Relaxed point defects in K2ZnMgAs2 (Ibam)

Each is one defect in a periodic cell, named by the atoms that it adds and removes. Nearby atoms may have rearranged, and its site needn't be the most stable one. Unless it was free, the lattice is the bulk crystal's, which may come from another functional.

One K vacancy (As56K55Mg28Zn28, charge -1), relaxed in r2SCAN+rVV10:
167
Lattice="0 -15.3924 -6.2629 15.5306 7.6962 -3.1314 12.4245 0 12.5257" pbc="T T T"
Mg 12.441 -7.676 -7.838
Zn 15.539 -7.723 -7.832
K 17.057 -4.875 -6.425
As 1.501 -14.032 -6.265
K 4.543 -12.577 -6.262
K 7.79 -10.41 -6.265
As 10.819 -9.141 -6.266
As 14.049 -6.226 -6.273
K 10.848 -4.958 -6.267
K 13.951 -2.708 -6.277
Mg 6.202 -7.693 -4.704
Zn 9.32 -7.687 -4.695
Mg 12.433 -7.681 -4.703
Zn 15.545 -7.676 -4.713
Mg 18.628 -7.678 -4.707
Zn 12.426 0.015 -4.7
Mg 15.541 0.004 -4.699
K 4.606 -10.413 -3.157
As 4.709 -13.931 -3.146
K 7.716 -12.649 -3.133
K 10.84 -10.405 -3.134
As 1.62 -9.151 -3.095
As 7.823 -9.15 -3.13
As 14.04 -9.14 -3.133
As 4.606 -6.237 -3.129
As 10.82 -6.223 -3.133
As 17.035 -6.212 -3.148
K 7.797 -4.969 -3.129
K 14.022 -4.954 -3.146
K 20.224 -4.955 -3.143
K 10.902 -2.714 -3.128
K 17.123 -2.725 -3.137
As 13.917 -1.452 -3.126
As 7.704 -1.447 -3.125
As 10.919 1.473 -3.124
As 17.135 1.478 -3.116
K 13.942 2.722 -3.139
Zn 3.103 -7.697 -1.57
Mg 6.208 -7.688 -1.569
Zn 9.321 -7.693 -1.565
Mg 12.432 -7.68 -1.567
Zn 15.54 -7.671 -1.57
Mg 18.639 -7.676 -1.571
Zn 21.746 -7.681 -1.559
Mg 9.303 0.019 -1.559
Zn 12.421 0.005 -1.567
Mg 15.53 0.009 -1.564
Zn 18.631 0.011 -1.566
Zn 6.196 0.01 -1.548
As 7.712 -13.917 0.001
K 10.916 -12.65 0.015
K 7.809 -10.407 0.003
K 14.022 -10.415 0.009
As 4.608 -9.151 0.008
As 10.824 -9.147 -0.002
As 17.038 -9.142 -0.009
As 7.826 -6.231 0.002
As 14.036 -6.21 -0.014
As 20.252 -6.219 -0.002
K 4.625 -4.976 -0.004
K 10.84 -4.97 0.007
K 17.05 -4.961 0.007
K 23.271 -4.954 0.006
K 1.512 -2.727 0
K 7.74 -2.728 0.002
K 13.939 -2.718 0.009
K 20.154 -2.714 0.003
As 4.727 -1.491 0.003
As 17.136 -1.452 0.009
As 10.917 -1.445 0.006
As 7.686 1.488 0.003
As 13.919 1.469 0.005
As 20.134 1.466 0.003
K 10.906 2.741 0
K 17.119 2.732 0.007
K 14.012 4.977 0.001
As 17.033 6.211 0.017
Mg 6.217 -7.694 1.567
Zn 9.337 -7.682 1.571
Mg 12.443 -7.688 1.569
Zn 15.527 -7.692 1.572
Mg 18.635 -7.68 1.569
Zn 21.754 -7.679 1.568
Mg 24.868 -7.677 1.574
Mg 3.11 -0.039 1.566
Zn 6.202 0.014 1.552
Mg 9.306 0.021 1.568
Zn 12.418 0.015 1.566
Mg 15.527 0.01 1.574
Zn 18.631 0.013 1.574
Mg 21.748 0.011 1.569
As 10.944 -13.925 3.138
K 10.851 -10.408 3.146
As 7.824 -9.147 3.132
As 14.048 -9.147 3.098
As 20.251 -9.14 3.129
As 10.834 -6.248 3.143
As 17.028 -6.233 3.133
As 23.258 -6.215 3.128
K 7.813 -4.972 3.133
K 20.223 -4.966 3.137
K 26.593 -4.868 3.131
K 4.706 -2.727 3.14
K 10.906 -2.723 3.14
K 17.113 -2.726 3.14
K 23.33 -2.728 3.133
As 20.132 -1.45 3.136
As 7.711 -1.447 3.133
As 13.915 -1.446 3.14
As 10.925 1.477 3.135
As 17.133 1.474 3.141
As 23.337 1.486 3.132
K 13.939 2.739 3.141
K 20.148 2.738 3.134
K 17.049 4.984 3.137
As 20.248 6.254 3.131
K 17.033 -10.406 3.154
K 14.012 -5.003 3.152
K 13.948 -12.57 3.296
Mg 12.47 -7.783 4.73
Zn 15.5 -7.762 4.737
Zn 9.333 -7.694 4.708
Mg 18.626 -7.689 4.705
Zn 21.753 -7.675 4.693
Zn 6.208 0.015 4.694
Mg 9.318 0.011 4.701
Zn 12.417 0.014 4.715
Mg 15.523 0.014 4.71
Zn 18.634 0.005 4.702
Mg 21.744 0.014 4.7
Zn 24.846 0.003 4.686
As 17.035 -9.154 6.264
As 10.778 -9.149 6.266
As 14.028 -6.244 6.266
As 20.255 -6.223 6.264
K 10.857 -5.014 6.266
K 17.031 -4.998 6.266
K 7.734 -2.714 6.268
K 13.94 -2.733 6.261
K 20.149 -2.72 6.268
As 10.926 -1.453 6.268
As 17.133 -1.451 6.266
As 23.342 -1.452 6.271
As 26.355 1.44 6.253
As 13.921 1.48 6.282
As 20.131 1.474 6.268
K 17.117 2.741 6.284
K 23.342 2.73 6.264
K 20.233 4.99 6.262
As 23.248 6.251 6.266
Mg 12.467 -7.785 7.798
Zn 15.499 -7.764 7.798
Mg 9.326 0.014 7.835
Zn 12.435 0.008 7.847
Mg 15.517 0.013 7.843
Zn 18.628 0.012 7.832
Mg 21.738 0.01 7.834
K 14.012 -5.011 9.379
K 10.906 -2.737 9.389
K 17.12 -2.738 9.386
As 13.926 -1.496 9.379
As 17.13 1.46 9.409
K 20.138 2.74 9.404
K 23.258 4.98 9.392
As 26.443 6.211 9.394
Zn 12.433 -0.034 10.957
Mg 15.533 -0.042 10.961
